Relaxed crystal structures

YCuO2 (R-3m), relaxed in optB86b-vdW:
{"group": "R-3m", "cell": {"a": 3.528, "c": 17.082}, "sites": [["Cu", "3a", 0, 0, 0], ["Y", "3b", 0, 0, 0.5], ["O", "6c", 0, 0, 0.1066]]}

LuCuO2 (R-3m), relaxed in optB86b-vdW:
{"group": "R-3m", "cell": {"a": 3.434, "c": 17.165}, "sites": [["Cu", "3a", 0, 0, 0], ["Lu", "3b", 0, 0, 0.5], ["O", "6c", 0, 0, 0.1064]]}

NaCu3Hf2O6 (C2/m), relaxed in optB86b-vdW:
{"group": "C2/m", "cell": {"a": 5.7, "b": 9.89, "c": 6.117, "beta": 108.29}, "sites": [["Na", "2a", 0, 0, 0], ["Hf", "4g", 0, 0.3336, 0], ["Cu", "2d", 0.5, 0, 0.5], ["Cu", "4h", 0, 0.1853, 0.5], ["O", "4i", 0.4369, 0, 0.1867], ["O", "8j", 0.3762, 0.3138, 0.1849]]}

LaCuO2 (R-3m), relaxed in optB86b-vdW:
{"group": "R-3m", "cell": {"a": 3.837, "c": 16.967}, "sites": [["Cu", "3a", 0, 0, 0], ["La", "3b", 0, 0, 0.5], ["O", "6c", 0, 0, 0.1066]]}

YCuO2 (P63/mmc), relaxed in optB86b-vdW:
{"group": "P6_3/mmc", "cell": {"a": 3.528, "c": 11.387}, "sites": [["Y", "2a", 0, 0, 0], ["Cu", "2c", "1/3", "2/3", 0.25], ["O", "4f", "1/3", "2/3", 0.0901]]}

NdCuO2 (R-3m), relaxed in optB86b-vdW:
{"group": "R-3m", "cell": {"a": 3.736, "c": 17.091}, "sites": [["Cu", "3a", 0, 0, 0], ["Nd", "3b", 0, 0, 0.5], ["O", "6c", 0, 0, 0.106]]}

SrCu2O2 (I41/amd), relaxed in optB86b-vdW:
{"group": "I4_1/amd", "origin": 2, "cell": {"a": 5.446, "c": 9.851}, "sites": [["Sr", "4a", 0, 0.75, 0.125], ["Cu", "8d", 0, 0, 0.5], ["O", "8e", 0, 0.25, 0.6267]]}

LuYCu2O4 (R-3m), relaxed in optB86b-vdW:
{"group": "R-3m", "cell": {"a": 3.482, "c": 34.247}, "sites": [["Y", "3a", 0, 0, 0], ["Lu", "3b", 0, 0, 0.5], ["Cu", "6c", 0, 0, 0.2495], ["O", "6c", 0, 0, 0.1962], ["O", "6c", 0, 0, 0.3027]]}

DyLuCu2O4 (R-3m), relaxed in optB86b-vdW:
{"group": "R-3m", "cell": {"a": 3.484, "c": 34.256}, "sites": [["Dy", "3a", 0, 0, 0], ["Lu", "3b", 0, 0, 0.5], ["Cu", "6c", 0, 0, 0.2494], ["O", "6c", 0, 0, 0.1962], ["O", "6c", 0, 0, 0.3026]]}

YCu2ScO4 (R-3m), relaxed in optB86b-vdW:
{"group": "R-3m", "cell": {"a": 3.378, "c": 34.216}, "sites": [["Y", "3a", 0, 0, 0], ["Sc", "3b", 0, 0, 0.5], ["Cu", "6c", 0, 0, 0.2477], ["O", "6c", 0, 0, 0.1944], ["O", "6c", 0, 0, 0.3011]]}

DyLuCu2O4 (P-3m1), relaxed in optB86b-vdW:
{"group": "P-3m1", "cell": {"a": 3.484, "c": 11.415}, "sites": [["Dy", "1a", 0, 0, 0], ["Lu", "1b", 0, 0, 0.5], ["Cu", "2d", "1/3", "2/3", 0.2518], ["O", "2d", "1/3", "2/3", 0.0921], ["O", "2d", "1/3", "2/3", 0.4116]]}
